Relaxed surfaces of Pd5Au7 (C2/m)

Miller indices refer to the conventional cell with roughly a = 14.9 Å, b = 2.9 Å, c = 10.7 Å, beta = 117.7°. A slab's termination, or an adsorbate's site, needn't be the most stable one. Unless it was free, the lattice is the bulk crystal's, which may come from another functional.

A (001) slab (7 Au and 5 Pd atoms), relaxed in RPBE with the first 6 atoms held:
12
Lattice="2.9184 0 0 -1.4592 7.4567 0 0 0 21.486" pbc="T T F"
Au 1.459 4.124 5.842
Au 0 1.598 5.925
Pd 0 6.589 5.982
Pd 1.459 2.445 8.296
Au 0 4.939 8.287
Pd 1.459 7.433 8.278
Au 1.459 0.83 10.624
Pd 0 3.282 10.659
Au 1.459 5.759 10.671
Pd 1.459 7.442 12.984
Au 1.459 2.453 13.087
Au 0 4.972 13.119

A (001) slab with H added as an adsorbate (14 Au, 1 H and 10 Pd atoms), relaxed in RPBE with the first 12 atoms held:
25
Lattice="5.8368 0 0 -1.4592 7.4567 0 0 0 21.486" pbc="T T F"
Au 1.459 4.124 5.842
Au 4.378 4.124 5.842
Au 0 1.598 5.925
Au 2.918 1.598 5.925
Pd 0 6.589 5.982
Pd 2.918 6.589 5.982
Pd 1.459 2.445 8.296
Pd 4.378 2.445 8.296
Au 0 4.939 8.287
Au 2.918 4.939 8.287
Pd 1.459 7.433 8.278
Pd 4.378 7.433 8.278
Au 1.461 0.82 10.632
Au 4.38 0.832 10.635
Pd 0 3.28 10.67
Pd 2.919 3.28 10.652
Au 1.46 5.758 10.671
Au 4.381 5.759 10.672
Pd 4.362 7.449 13.027
Pd 1.479 7.453 13.023
Au 1.458 2.464 13.085
Au 4.378 2.465 13.078
Au 2.919 4.959 13.102
Au 0.002 4.942 13.163
H 0.004 6.789 13.788

A (001) slab with H added as an adsorbate (14 Au, 1 H and 10 Pd atoms), relaxed in RPBE with the first 12 atoms held:
25
Lattice="5.8368 0 0 -1.4592 7.4567 0 0 0 21.486" pbc="T T F"
Au 1.459 2.455 5.899
Au 4.378 2.455 5.899
Au 0 4.97 5.858
Au 2.918 4.97 5.858
Pd 1.459 7.441 5.981
Pd 4.378 7.441 5.981
Au 1.459 0.817 8.345
Au 4.378 0.817 8.345
Pd 0 3.282 8.335
Pd 2.918 3.282 8.335
Au 1.459 5.761 8.302
Au 4.378 5.761 8.302
Pd 4.379 2.445 10.683
Pd 1.457 2.452 10.693
Au 0 4.927 10.689
Au 2.919 4.927 10.688
Pd 1.457 7.434 10.694
Pd 4.377 7.43 10.704
Au -0.003 1.594 13.044
Au 2.916 1.6 13.049
Pd -0.011 6.585 13.02
Pd 2.927 6.587 13.018
Au 4.377 4.105 13.122
Au 1.458 4.077 13.17
H 1.461 5.932 13.789
